Relaxed structures from a DFT study of interstitial F in HfO2 (P21/c)

They can include metastable forms and reference structures, such as a clean host or a free molecule. Learned potentials proposed many of the starting structures, and made any amorphous part.

A periodic cell (FHf48O96, charge -1), relaxed in HSE06:
145
Lattice="-4.2489 10.3633 -5.2169 4.2489 10.3633 5.2169 11.0918 -5.1816 -5.2374" pbc="T T T"
Hf 7.814 5.461 -8.892
F 8.347 7.59 -8.269
O 6.118 6.494 -7.951
O 6.638 3.819 -7.734
O 6.568 9.091 -7.712
O 8.478 0.841 -7.036
O 3.358 6.055 -7.033
O 8.479 11.222 -7.033
Hf 5.108 4.98 -6.762
O 8.358 5.78 -6.812
Hf 5.064 10.155 -6.743
Hf 7.361 7.557 -6.372
Hf 7.314 2.366 -6.325
Hf 2.182 7.559 -6.307
O 9.029 -1.719 -6.024
O 9.087 3.336 -6.039
O 3.907 3.478 -6.04
O -1.222 8.682 -6.003
O 3.89 8.651 -6.021
O 9.054 8.663 -6.026
O 5.74 1.252 -5.356
O 0.679 11.617 -5.351
O 10.862 11.635 -5.354
O 10.883 -3.889 -5.337
O 10.865 1.23 -5.338
O 0.618 6.437 -5.336
O 5.741 6.445 -5.344
O 10.849 6.438 -5.338
O 5.742 11.628 -5.345
O 6.224 3.92 -5.118
O 1.094 9.102 -5.095
O 6.222 9.106 -5.126
O -1.911 11.665 -4.806
O 8.034 1.718 -4.413
O 2.936 6.891 -4.424
O 8.041 6.948 -4.412
O 2.953 12.078 -4.423
O 8.056 12.088 -4.433
Hf 4.651 2.809 -4.159
Hf 4.666 7.981 -4.156
Hf 9.777 -2.366 -4.128
Hf 9.764 2.783 -4.134
Hf -0.459 7.994 -4.118
Hf 9.771 7.995 -4.141
Hf -0.569 13.12 -4.149
Hf 4.652 13.175 -4.147
Hf 9.784 13.186 -4.141
Hf 6.857 0.214 -3.704
Hf 12 0.206 -3.713
Hf 1.756 5.393 -3.702
Hf 6.884 5.413 -3.73
Hf 11.991 5.398 -3.702
Hf 1.75 10.584 -3.705
Hf 6.879 10.578 -3.724
Hf 11.995 10.578 -3.712
Hf 6.879 15.765 -3.703
O 8.552 -0.881 -3.423
O 3.458 4.283 -3.405
O 8.605 4.321 -3.447
O 3.473 9.489 -3.426
O 8.601 9.504 -3.429
O 3.46 14.669 -3.417
O 8.58 14.669 -3.428
O -1.648 9.443 -3.34
O 5.3 1.345 -2.747
O 10.425 1.347 -2.729
O 0.191 6.505 -2.722
O 5.302 6.508 -2.732
O 10.429 6.518 -2.73
O 0.15 11.675 -2.721
O 5.311 11.698 -2.745
O 10.427 11.685 -2.746
O 5.299 16.883 -2.732
O 5.757 -1.323 -2.49
O 0.671 3.836 -2.518
O 5.783 3.857 -2.502
O 10.908 3.855 -2.502
O 0.687 9.016 -2.489
O 5.786 9.025 -2.518
O 10.901 9.025 -2.504
O 0.674 14.197 -2.479
O 5.775 14.219 -2.517
O 2.571 0.956 -2.022
O 7.603 0.885 -1.825
O 2.501 6.05 -1.809
O 7.621 6.051 -1.834
O 12.742 6.059 -1.816
O 2.495 11.241 -1.822
O 7.621 11.236 -1.842
O 2.501 16.429 -1.817
Hf 4.213 10.142 -1.553
Hf 4.193 -0.19 -1.534
Hf -0.881 4.949 -1.517
Hf 4.209 4.947 -1.518
Hf 9.338 4.969 -1.541
Hf -0.907 10.106 -1.472
Hf 9.331 10.145 -1.541
Hf -0.874 15.349 -1.53
Hf 4.21 15.332 -1.536
Hf 1.338 2.313 -1.144
Hf 6.436 2.382 -1.096
Hf 11.563 2.376 -1.099
Hf 6.433 7.541 -1.104
Hf 1.326 7.552 -1.084
Hf 11.56 7.559 -1.09
Hf 1.311 12.734 -1.092
Hf 6.45 12.743 -1.122
Hf 1.332 17.939 -1.084
O 2.993 3.472 -0.788
O 8.156 3.476 -0.812
O 13.288 3.462 -0.824
O 3.039 8.647 -0.808
O 8.147 8.639 -0.823
O 3.037 13.827 -0.809
O 4.864 6.422 -0.121
O 9.989 6.434 -0.128
O 4.872 11.618 -0.144
O 0.266 3.909 0.119
O 5.307 3.89 0.123
O 10.473 3.927 0.097
O 0.244 9.105 0.132
O 5.346 9.086 0.081
O 10.453 9.098 0.104
O 0.257 14.294 0.124
O 5.354 14.287 0.094
O 0.25 19.509 0.135
O 7.207 12.059 0.712
O 2.047 6.944 0.817
O 7.177 6.871 0.775
O 12.301 6.903 0.788
O 2.073 12.077 0.797
O 2.079 17.259 0.797
Hf 3.782 7.994 1.084
Hf 8.885 7.977 1.072
Hf 3.785 13.171 1.067
Hf 5.979 5.375 1.517
Hf 6.013 10.579 1.456
O 2.728 4.465 1.729
O 2.621 9.5 1.816
O 7.706 9.456 1.787
O 2.614 14.663 1.808
O 4.457 6.543 2.499
O 4.438 11.683 2.473
O 4.93 9.047 2.72
Hf 3.368 10.154 3.71

A periodic cell (FHf48O96, net moment 1 μB), relaxed in HSE06:
145
Lattice="-4.2489 10.3633 -5.2169 4.2489 10.3633 5.2169 11.0918 -5.1816 -5.2374" pbc="T T T"
Hf 7.738 5.384 -8.842
O 8.561 7.32 -8.185
O 6.102 6.486 -7.951
O 6.653 3.85 -7.736
O 6.612 9.069 -7.742
O 8.478 0.854 -7.035
O 3.351 6.056 -7.035
O 8.479 11.241 -7.047
O 8.366 5.788 -6.808
Hf 5.073 10.149 -6.752
Hf 5.082 4.989 -6.745
Hf 7.372 7.589 -6.383
Hf 7.308 2.368 -6.313
Hf 2.18 7.565 -6.311
O 9.044 -1.728 -6.033
O 9.066 3.385 -6.033
O 3.897 3.486 -6.02
O 3.895 8.648 -6.027
O -1.229 8.69 -6.003
O 9.034 8.707 -5.988
O 5.738 11.626 -5.351
O 10.856 11.633 -5.351
O 10.978 -3.892 -5.326
O 10.858 1.237 -5.345
O 5.742 1.252 -5.349
O 0.617 6.445 -5.341
O 5.747 6.448 -5.346
O 10.847 6.431 -5.346
O 0.659 11.619 -5.339
O 6.219 3.92 -5.113
O 1.096 9.101 -5.104
O 6.226 9.109 -5.144
F -1.842 11.5 -4.885
O 8.042 1.714 -4.422
O 2.944 6.882 -4.426
O 8.048 6.937 -4.421
O 2.952 12.075 -4.424
O 8.055 12.078 -4.445
Hf 4.649 2.802 -4.15
Hf 4.675 7.973 -4.161
Hf 9.783 -2.374 -4.14
Hf 9.76 2.793 -4.136
Hf -0.463 7.992 -4.129
Hf 9.768 7.998 -4.134
Hf -0.525 13.139 -4.053
Hf 4.654 13.173 -4.147
Hf 9.763 13.176 -4.147
Hf 6.865 0.209 -3.705
Hf 11.987 0.219 -3.72
Hf 1.763 5.398 -3.712
Hf 6.881 5.418 -3.724
Hf 11.993 5.395 -3.697
Hf 1.773 10.573 -3.716
Hf 6.878 10.574 -3.725
Hf 11.987 10.579 -3.714
Hf 6.877 15.762 -3.707
O 8.572 -0.886 -3.428
O 3.435 4.248 -3.369
O 8.596 4.314 -3.437
O 3.483 9.479 -3.429
O 8.597 9.499 -3.414
O 3.459 14.666 -3.415
O 8.577 14.66 -3.415
O -1.645 9.462 -3.34
O 5.305 1.336 -2.742
O 10.418 1.343 -2.736
O 0.196 6.499 -2.73
O 5.292 6.495 -2.728
O 10.438 6.518 -2.728
O 0.187 11.651 -2.72
O 5.312 11.692 -2.748
O 10.427 11.704 -2.738
O 5.299 16.882 -2.736
O 5.761 -1.324 -2.497
O 0.663 3.833 -2.527
O 5.772 3.849 -2.486
O 10.904 3.855 -2.51
O 0.691 9.003 -2.494
O 5.795 9.017 -2.527
O 10.904 9.033 -2.503
O 0.644 14.175 -2.49
O 5.777 14.216 -2.52
O 2.552 0.971 -2.005
O 7.609 0.878 -1.823
O 2.493 6.018 -1.799
O 7.624 6.059 -1.835
O 12.757 6.064 -1.821
O 2.504 11.228 -1.819
O 7.625 11.246 -1.848
O 2.498 16.424 -1.815
Hf 4.221 10.136 -1.554
Hf 4.197 -0.189 -1.545
Hf 4.199 4.921 -1.497
Hf -0.898 4.966 -1.524
Hf 9.333 4.968 -1.539
Hf -0.845 10.09 -1.478
Hf 9.328 10.145 -1.536
Hf 4.216 15.335 -1.54
Hf -0.888 15.359 -1.516
Hf 1.3 2.375 -1.213
Hf 6.435 2.373 -1.089
Hf 11.554 2.378 -1.104
Hf 1.34 7.537 -1.087
Hf 6.431 7.54 -1.108
Hf 11.561 7.557 -1.094
Hf 1.321 12.724 -1.086
Hf 6.448 12.739 -1.122
Hf 1.331 17.935 -1.085
O 8.148 3.478 -0.807
O 13.276 3.47 -0.822
O 3.045 8.635 -0.814
O 8.145 8.644 -0.815
O 3.033 13.826 -0.818
O 2.982 3.411 -0.714
O 4.866 6.416 -0.122
O 9.993 6.437 -0.128
O 4.872 11.619 -0.147
O 0.281 3.903 0.106
O 5.299 3.892 0.148
O 10.47 3.927 0.094
O 0.255 9.098 0.123
O 5.347 9.087 0.081
O 10.463 9.096 0.104
O 0.26 14.291 0.121
O 5.349 14.293 0.092
O 0.233 19.491 0.127
O 7.209 12.05 0.713
O 2.06 6.926 0.807
O 7.179 6.875 0.775
O 12.319 6.887 0.776
O 2.07 12.074 0.792
O 2.073 17.266 0.798
Hf 3.773 13.173 1.048
Hf 3.786 7.989 1.079
Hf 8.889 7.981 1.069
Hf 5.995 5.389 1.514
Hf 6.013 10.579 1.457
O 2.672 4.415 1.761
O 2.62 9.491 1.819
O 7.705 9.461 1.792
O 2.613 14.672 1.802
O 4.452 6.53 2.495
O 4.424 11.69 2.46
O 4.93 9.043 2.718
Hf 3.371 10.145 3.703

A periodic cell (FHf48O96, charge +1, net moment 2 μB), relaxed in HSE06:
145
Lattice="-4.2489 10.3633 -5.2169 4.2489 10.3633 5.2169 11.0918 -5.1816 -5.2374" pbc="T T T"
Hf 7.721 5.34 -8.929
O 6.164 6.503 -7.951
O 6.662 3.86 -7.746
O 6.662 9.02 -7.742
O 8.473 0.875 -7.049
O 3.361 6.049 -7.033
O 8.465 6.016 -7.025
O 8.485 11.232 -7.048
Hf 5.077 4.97 -6.755
Hf 5.092 10.137 -6.754
Hf 7.306 2.38 -6.322
Hf 7.311 7.545 -6.324
Hf 2.192 7.555 -6.311
O -1.156 8.588 -6.069
O 9.019 -1.713 -6.035
O 3.903 3.458 -6.018
O 9.031 3.454 -6.038
O 3.909 8.637 -6.035
O 9.029 8.636 -6.04
O 5.746 1.26 -5.352
O 10.837 -3.893 -5.331
O 10.849 1.255 -5.349
O 0.632 6.431 -5.332
O 5.738 6.436 -5.342
O 10.862 6.434 -5.345
O 0.603 11.644 -5.345
O 5.732 11.615 -5.344
O 10.852 11.609 -5.349
O 6.22 3.923 -5.123
O 1.105 9.123 -5.118
O 6.223 9.101 -5.127
O 8.055 1.72 -4.439
O 2.936 6.896 -4.426
O 8.049 6.903 -4.43
O 2.92 12.091 -4.425
O 8.04 12.071 -4.441
Hf 4.658 7.981 -4.152
Hf 9.744 13.159 -4.153
Hf 9.76 -2.391 -4.145
Hf 4.676 2.806 -4.137
Hf 9.769 2.808 -4.149
Hf -0.458 7.983 -4.143
Hf 9.765 7.986 -4.146
O -2.312 12.408 -4.134
Hf -0.338 13.231 -4.105
Hf 4.649 13.167 -4.148
Hf 6.894 0.216 -3.718
Hf 11.979 0.22 -3.709
Hf 1.767 5.398 -3.703
Hf 6.879 5.397 -3.71
Hf 11.99 5.391 -3.708
Hf 1.757 10.576 -3.703
Hf 6.867 10.572 -3.711
Hf 11.979 10.581 -3.718
Hf 6.867 15.762 -3.71
O 8.596 -0.876 -3.422
O 3.467 4.285 -3.404
O 8.592 4.31 -3.428
O -1.632 9.494 -3.403
O 3.473 9.491 -3.43
O 8.589 9.492 -3.425
O 3.487 14.682 -3.419
O 8.582 14.666 -3.418
O 5.358 1.328 -2.744
O 10.425 1.331 -2.74
O 0.192 6.513 -2.729
O 5.303 6.507 -2.734
O 10.427 6.516 -2.737
O 0.194 11.713 -2.728
O 5.301 11.699 -2.734
O 10.417 11.705 -2.74
O 5.307 16.888 -2.731
O 5.766 -1.316 -2.492
O 0.664 3.84 -2.492
O 5.785 3.844 -2.508
O 10.903 3.849 -2.515
O 0.673 9.03 -2.505
O 5.783 9.022 -2.519
O 10.899 9.034 -2.512
O 0.696 14.226 -2.499
O 5.787 14.209 -2.504
O 2.763 1.276 -2.231
O 7.635 0.866 -1.817
O 2.499 6.046 -1.815
O 7.62 6.053 -1.823
O 12.738 6.06 -1.825
O 2.499 11.231 -1.815
O 7.61 11.242 -1.821
O 2.5 16.406 -1.806
Hf 4.207 10.137 -1.554
Hf 4.234 -0.222 -1.546
Hf -0.915 4.981 -1.527
Hf 4.217 4.967 -1.534
Hf 9.338 4.969 -1.538
Hf -0.894 10.144 -1.515
Hf 9.33 10.154 -1.539
Hf -0.895 15.332 -1.507
Hf 4.221 15.33 -1.527
Hf 6.462 2.367 -1.112
Hf 11.547 2.374 -1.104
Hf 1.292 2.459 -1.07
Hf 1.319 7.555 -1.095
Hf 6.441 7.551 -1.11
Hf 11.551 7.561 -1.101
Hf 1.335 12.733 -1.075
Hf 6.435 12.752 -1.114
Hf 1.333 17.922 -1.089
O 8.165 3.459 -0.821
O 13.257 3.463 -0.827
O 3.034 8.638 -0.812
O 8.145 8.661 -0.804
O 3.055 13.818 -0.799
O 3.04 3.475 -0.742
F 2.119 0.495 -0.337
O 4.873 6.441 -0.123
O 9.982 6.443 -0.126
O 4.881 11.61 -0.123
O 0.243 3.935 0.09
O 5.39 3.949 0.102
O 10.466 3.925 0.1
O 0.248 9.102 0.114
O 5.338 9.087 0.075
O 10.462 9.107 0.105
O 0.246 14.282 0.113
O 5.36 14.274 0.116
O 0.2 19.443 0.114
O 2.071 6.889 0.796
O 7.187 6.911 0.785
O 12.291 6.902 0.79
O 7.222 12.028 0.784
O 2.086 12.072 0.802
O 2.064 17.278 0.801
Hf 3.774 7.974 1.074
Hf 8.895 7.999 1.076
Hf 3.786 13.169 1.087
Hf 5.953 10.539 1.442
Hf 6.033 5.425 1.518
O 2.62 4.296 1.813
O 2.631 9.494 1.811
O 7.684 9.477 1.828
O 2.615 14.678 1.798
O 4.445 6.529 2.495
O 4.49 11.68 2.522
O 4.957 9.058 2.722
Hf 3.354 10.153 3.707

A periodic cell (FHf48O96, charge +1, net moment 2 μB), relaxed in HSE06:
145
Lattice="-4.2489 10.3633 -5.2169 4.2489 10.3633 5.2169 11.0918 -5.1816 -5.2374" pbc="T T T"
Hf 7.721 5.38 -8.831
O 8.578 7.285 -8.142
O 6.102 6.498 -7.938
O 6.611 9.077 -7.76
O 6.654 3.857 -7.726
O 8.479 11.247 -7.062
O 8.484 0.86 -7.034
O 3.356 6.056 -7.036
Hf 5.062 10.156 -6.762
Hf 5.074 4.985 -6.74
O 8.349 5.807 -6.693
Hf 7.348 7.634 -6.422
Hf 7.306 2.363 -6.313
Hf 2.179 7.565 -6.316
O 9.044 -1.727 -6.04
O 9.066 3.382 -6.04
O 3.886 3.477 -6.029
O 3.907 8.639 -6.032
O -1.234 8.708 -5.988
O 9.041 8.714 -5.968
O 5.736 1.233 -5.352
O 5.738 11.616 -5.354
O 10.864 11.641 -5.356
O 10.972 -3.89 -5.317
O 10.853 1.248 -5.348
O 5.791 6.433 -5.312
O 0.614 6.451 -5.34
O 10.846 6.455 -5.344
O 0.653 11.618 -5.337
O 6.192 3.887 -5.111
O 1.102 9.102 -5.108
O 6.244 9.086 -5.149
F -1.863 11.529 -4.879
O 8.068 12.047 -4.46
O 8.031 1.725 -4.417
O 2.947 6.874 -4.434
O 8.118 6.892 -4.433
O 2.955 12.075 -4.435
Hf 9.775 -2.37 -4.154
Hf 4.614 2.773 -4.16
Hf 4.663 7.967 -4.161
Hf 4.654 13.178 -4.154
Hf 9.76 13.172 -4.15
Hf 9.755 2.794 -4.145
Hf -0.458 8.01 -4.124
Hf 9.903 8.053 -4.136
Hf -0.517 13.138 -4.056
Hf 6.858 0.207 -3.709
Hf 11.985 0.228 -3.732
Hf 6.788 5.317 -3.682
Hf 1.757 5.395 -3.719
Hf 12.006 5.394 -3.695
Hf 1.773 10.572 -3.72
Hf 6.874 10.566 -3.732
Hf 12.016 10.614 -3.713
Hf 6.877 15.756 -3.71
O 8.581 4.345 -3.469
O 8.57 -0.879 -3.436
O 3.437 4.243 -3.371
O 8.562 9.391 -3.405
O 3.482 9.477 -3.435
O 3.457 14.66 -3.414
O 8.579 14.656 -3.411
O -1.656 9.493 -3.32
O 5.317 11.686 -2.758
O 5.303 1.341 -2.741
O 10.415 1.347 -2.741
O 0.196 6.506 -2.734
O 5.271 6.487 -2.72
O 10.453 6.541 -2.734
O 0.196 11.653 -2.718
O 10.425 11.701 -2.743
O 5.305 16.88 -2.738
O 5.762 -1.322 -2.502
O 0.667 3.833 -2.533
O 5.773 3.857 -2.487
O 10.885 3.863 -2.518
O 0.686 9.013 -2.497
O 5.79 9.009 -2.532
O 10.925 9.053 -2.514
O 0.642 14.178 -2.493
O 5.776 14.213 -2.528
O 2.555 0.978 -2.01
O 7.633 6.1 -1.895
O 7.638 11.241 -1.875
O 7.605 0.877 -1.825
O 2.482 6.018 -1.801
O 12.756 6.059 -1.818
O 2.512 11.229 -1.827
O 2.503 16.434 -1.818
Hf 9.333 4.982 -1.552
Hf 4.221 10.132 -1.557
Hf 4.195 -0.189 -1.548
Hf 4.172 4.923 -1.485
Hf -0.889 4.969 -1.529
Hf -0.847 10.102 -1.468
Hf 9.324 10.133 -1.536
Hf 4.219 15.338 -1.543
Hf -0.892 15.369 -1.53
Hf 1.296 2.373 -1.213
Hf 6.433 2.367 -1.082
Hf 11.55 2.378 -1.109
Hf 1.336 7.544 -1.094
Hf 6.422 7.544 -1.104
Hf 11.567 7.555 -1.09
Hf 1.342 12.724 -1.105
Hf 6.44 12.73 -1.137
Hf 1.335 17.941 -1.089
O 8.139 3.499 -0.821
O 13.27 3.469 -0.82
O 3.043 8.637 -0.817
O 8.131 8.657 -0.799
O 3.041 13.827 -0.823
O 2.977 3.415 -0.714
O 4.867 11.615 -0.151
O 4.863 6.414 -0.12
O 9.992 6.431 -0.135
O 0.277 3.909 0.098
O 5.297 3.889 0.145
O 10.47 3.921 0.088
O 0.252 9.112 0.118
O 5.344 9.081 0.081
O 10.461 9.087 0.095
O 0.295 14.317 0.114
O 5.354 14.29 0.085
O 0.229 19.5 0.136
O 7.203 12.024 0.691
O 2.059 6.927 0.797
O 7.188 6.855 0.756
O 12.318 6.885 0.773
O 2.065 12.082 0.789
O 2.078 17.294 0.803
Hf 3.778 13.174 1.046
Hf 3.783 7.986 1.078
Hf 8.886 7.978 1.068
Hf 5.995 5.386 1.513
Hf 6.003 10.569 1.462
O 2.659 4.4 1.762
O 7.694 9.446 1.804
O 2.62 9.488 1.822
O 2.624 14.684 1.795
O 4.452 6.529 2.49
O 4.42 11.689 2.462
O 4.927 9.043 2.721
Hf 3.369 10.145 3.709

A periodic cell (FHf48O96, net moment 1 μB), relaxed in HSE06:
145
Lattice="-4.2489 10.3633 -5.2169 4.2489 10.3633 5.2169 11.0918 -5.1816 -5.2374" pbc="T T T"
Hf 7.787 5.416 -8.985
O 6.174 6.511 -7.954
O 6.66 3.853 -7.742
O 6.662 9.033 -7.737
O 8.478 0.87 -7.044
O 8.467 6.001 -7.024
O 3.367 6.056 -7.035
O 8.468 11.234 -7.02
Hf 5.099 4.975 -6.768
Hf 5.09 10.146 -6.753
Hf 7.309 2.383 -6.331
Hf 7.321 7.543 -6.341
Hf 2.19 7.554 -6.305
O 9.041 3.445 -6.052
O -1.098 8.506 -6.087
O 9.043 8.628 -6.059
O 9.012 -1.707 -6.027
O 3.911 3.471 -6.028
O 3.907 8.64 -6.032
O 5.749 1.261 -5.354
O 10.797 -3.892 -5.335
O 10.854 1.259 -5.347
O 0.644 6.413 -5.322
O 5.744 6.44 -5.346
O 10.862 6.435 -5.342
O 0.579 11.628 -5.34
O 5.731 11.621 -5.341
O 10.86 11.618 -5.343
O 6.224 3.926 -5.12
O 1.114 9.119 -5.109
O 6.225 9.105 -5.129
O 8.053 1.725 -4.435
O 2.94 6.892 -4.42
O 8.051 6.905 -4.437
O 2.918 12.085 -4.426
O 8.041 12.085 -4.432
Hf 9.77 2.808 -4.151
Hf 4.658 7.985 -4.152
O -2.303 12.343 -4.194
Hf 9.768 -2.383 -4.138
Hf 4.674 2.807 -4.147
Hf -0.447 7.97 -4.14
Hf 9.768 7.986 -4.148
Hf -0.472 13.207 -4.086
Hf 4.643 13.17 -4.149
Hf 9.761 13.175 -4.145
Hf 6.89 0.223 -3.709
Hf 11.993 0.225 -3.703
Hf 1.77 5.386 -3.689
Hf 6.878 5.402 -3.712
Hf 11.992 5.396 -3.703
Hf 1.744 10.584 -3.701
Hf 6.873 10.578 -3.717
Hf 11.985 10.582 -3.711
Hf 6.867 15.769 -3.703
O 8.591 -0.871 -3.415
O 3.471 4.28 -3.398
O 8.593 4.315 -3.43
O -1.597 9.516 -3.446
O 3.472 9.494 -3.429
O 8.592 9.491 -3.43
O 3.477 14.674 -3.414
O 8.579 14.675 -3.423
O 5.352 1.332 -2.743
O 10.421 1.341 -2.736
O 0.198 6.507 -2.723
O 5.306 6.512 -2.732
O 10.423 6.52 -2.733
O 0.19 11.702 -2.713
O 5.304 11.701 -2.737
O 10.418 11.699 -2.74
O 5.301 16.889 -2.724
O 5.756 -1.314 -2.485
O 0.667 3.829 -2.475
O 5.788 3.848 -2.505
O 10.9 3.855 -2.511
O 0.681 9.024 -2.498
O 5.785 9.025 -2.519
O 10.897 9.033 -2.503
O 0.678 14.212 -2.482
O 5.783 14.216 -2.504
O 2.796 1.325 -2.247
O 7.627 0.873 -1.81
O 2.506 6.051 -1.806
O 7.621 6.062 -1.825
O 12.737 6.059 -1.818
O 2.501 11.237 -1.814
O 7.616 11.242 -1.834
O 2.483 16.377 -1.793
Hf 4.209 10.142 -1.556
Hf 4.208 -0.23 -1.533
Hf -0.899 4.97 -1.519
Hf 4.222 4.962 -1.519
Hf 9.333 4.969 -1.536
Hf -0.89 10.147 -1.522
Hf 9.332 10.153 -1.537
Hf -0.892 15.349 -1.507
Hf 4.215 15.325 -1.521
Hf 6.433 2.371 -1.095
Hf 11.549 2.383 -1.096
Hf 1.325 7.559 -1.088
Hf 6.438 7.553 -1.102
Hf 11.553 7.56 -1.092
Hf 1.331 12.739 -1.075
Hf 6.445 12.752 -1.118
Hf 1.341 17.924 -1.09
Hf 1.323 2.412 -1.009
O 8.151 3.465 -0.816
O 13.259 3.469 -0.825
O 3.042 8.644 -0.811
O 8.139 8.664 -0.796
O 3.059 13.812 -0.791
O 3.026 3.503 -0.741
F 1.986 0.304 -0.643
O 4.87 6.443 -0.118
O 9.976 6.445 -0.121
O 4.881 11.615 -0.127
O 0.237 3.941 0.101
O 5.362 3.932 0.11
O 10.458 3.93 0.102
O 0.246 9.11 0.116
O 5.345 9.099 0.076
O 10.453 9.109 0.115
O 0.247 14.285 0.126
O 5.365 14.267 0.122
O 0.2 19.443 0.117
O 7.232 12.028 0.736
O 2.055 6.932 0.813
O 7.178 6.9 0.795
O 12.283 6.914 0.799
O 2.085 12.077 0.811
O 2.066 17.282 0.814
Hf 3.781 7.985 1.082
Hf 8.884 7.997 1.086
Hf 3.794 13.167 1.102
Hf 5.962 10.564 1.44
Hf 6.007 5.396 1.523
O 2.671 4.426 1.804
O 2.631 9.504 1.811
O 7.672 9.481 1.837
O 2.62 14.676 1.804
O 4.453 6.538 2.504
O 4.497 11.669 2.518
O 4.95 9.041 2.706
Hf 3.369 10.151 3.708

A periodic cell (FHf48O96, charge -1), relaxed in HSE06:
145
Lattice="-4.2489 10.3633 -5.2169 4.2489 10.3633 5.2169 11.0918 -5.1816 -5.2374" pbc="T T T"
Hf 7.806 5.43 -8.83
O 6.118 6.488 -7.963
O 6.622 9.069 -7.752
O 6.643 3.837 -7.732
O 8.467 0.839 -7.025
O 3.354 6.066 -7.035
O 8.467 11.223 -7.015
Hf 5.099 4.993 -6.752
Hf 5.081 10.142 -6.751
O 8.332 5.726 -6.743
Hf 7.436 7.539 -6.459
Hf 7.307 2.369 -6.311
Hf 2.174 7.57 -6.305
O 9.092 8.643 -6.064
O 9.038 -1.727 -6.034
O 9.09 3.314 -6.028
O 3.897 3.501 -6.021
O 3.891 8.648 -6.024
O -1.215 8.671 -6.007
O 10.96 -3.883 -5.353
O 5.753 6.452 -5.357
O 5.74 1.248 -5.347
O 10.861 1.243 -5.338
O 0.62 6.441 -5.335
O 10.847 6.434 -5.325
O 0.661 11.621 -5.322
O 5.74 11.631 -5.35
O 10.86 11.644 -5.345
O 6.235 9.114 -5.157
O 6.218 3.917 -5.112
O 1.091 9.101 -5.086
F -1.797 11.243 -5.01
O 8.028 1.715 -4.4
O 2.95 6.876 -4.421
O 8.041 6.97 -4.423
O 2.953 12.079 -4.415
O 8.054 12.098 -4.435
Hf 4.652 2.802 -4.15
Hf 4.689 7.976 -4.174
Hf 9.808 -2.372 -4.146
Hf 9.759 2.78 -4.126
Hf -0.456 7.988 -4.114
Hf 9.771 7.993 -4.141
Hf 4.651 13.177 -4.149
Hf 9.779 13.194 -4.142
Hf -0.693 13.096 -3.99
Hf 6.864 0.206 -3.684
Hf 11.998 0.216 -3.716
Hf 1.77 5.394 -3.703
Hf 6.889 5.427 -3.743
Hf 11.991 5.397 -3.691
Hf 1.754 10.582 -3.706
Hf 6.882 10.577 -3.741
Hf 11.988 10.582 -3.71
Hf 6.879 15.773 -3.703
O 8.607 4.33 -3.451
O 8.574 -0.891 -3.423
O 3.481 9.482 -3.434
O 8.614 9.518 -3.446
O 3.457 14.672 -3.419
O 8.576 14.67 -3.419
O 3.425 4.228 -3.35
O -1.648 9.423 -3.302
O -2.545 12.558 -3.273
O 5.315 11.695 -2.753
O 5.303 1.34 -2.733
O 10.425 1.339 -2.729
O 0.198 6.492 -2.725
O 5.293 6.492 -2.731
O 10.433 6.523 -2.723
O 0.158 11.632 -2.69
O 10.426 11.701 -2.738
O 5.295 16.89 -2.731
O 5.741 -1.313 -2.478
O 0.662 3.823 -2.524
O 5.773 3.85 -2.5
O 10.903 3.856 -2.5
O 0.692 9 -2.481
O 5.799 9.017 -2.536
O 10.901 9.031 -2.497
O 0.631 14.162 -2.491
O 5.772 14.224 -2.52
O 2.573 1.036 -2.075
O 7.628 11.244 -1.859
O 7.609 0.874 -1.808
O 2.486 6.008 -1.778
O 7.625 6.061 -1.844
O 12.749 6.062 -1.813
O 2.503 11.237 -1.819
O 2.489 16.415 -1.81
Hf 4.218 10.138 -1.567
Hf 4.165 -0.163 -1.524
Hf 4.204 4.905 -1.479
Hf -0.896 4.968 -1.519
Hf 9.331 4.971 -1.538
Hf 9.329 10.148 -1.54
Hf 4.206 15.337 -1.54
Hf -0.874 15.378 -1.518
Hf -0.898 10.087 -1.447
Hf 1.293 2.371 -1.203
Hf 6.418 2.383 -1.072
Hf 11.557 2.383 -1.095
Hf 1.334 7.546 -1.08
Hf 6.426 7.536 -1.111
Hf 11.56 7.56 -1.084
Hf 1.306 12.722 -1.088
Hf 6.454 12.743 -1.132
Hf 1.335 17.943 -1.082
O 8.154 3.475 -0.814
O 13.282 3.471 -0.825
O 3.044 8.641 -0.815
O 8.141 8.646 -0.821
O 3.029 13.824 -0.82
O 2.969 3.383 -0.685
O 4.872 11.626 -0.158
O 4.85 6.431 -0.123
O 9.989 6.438 -0.122
O 0.259 3.939 0.083
O 5.323 3.919 0.109
O 10.471 3.933 0.098
O 0.245 9.105 0.139
O 5.347 9.092 0.068
O 10.453 9.095 0.116
O 0.263 14.301 0.128
O 5.349 14.292 0.095
O 0.24 19.501 0.125
O 7.222 12.041 0.676
O 7.169 6.869 0.771
O 12.323 6.895 0.781
O 2.041 6.966 0.83
O 2.067 12.077 0.794
O 2.077 17.262 0.803
Hf 3.77 13.174 1.047
Hf 3.787 7.997 1.081
Hf 8.874 7.986 1.077
Hf 6.01 10.592 1.44
Hf 5.971 5.368 1.503
O 2.734 4.529 1.747
O 2.626 9.505 1.817
O 7.691 9.463 1.798
O 2.616 14.674 1.802
O 4.461 6.549 2.503
O 4.421 11.687 2.451
O 4.938 9.056 2.716
Hf 3.376 10.15 3.707
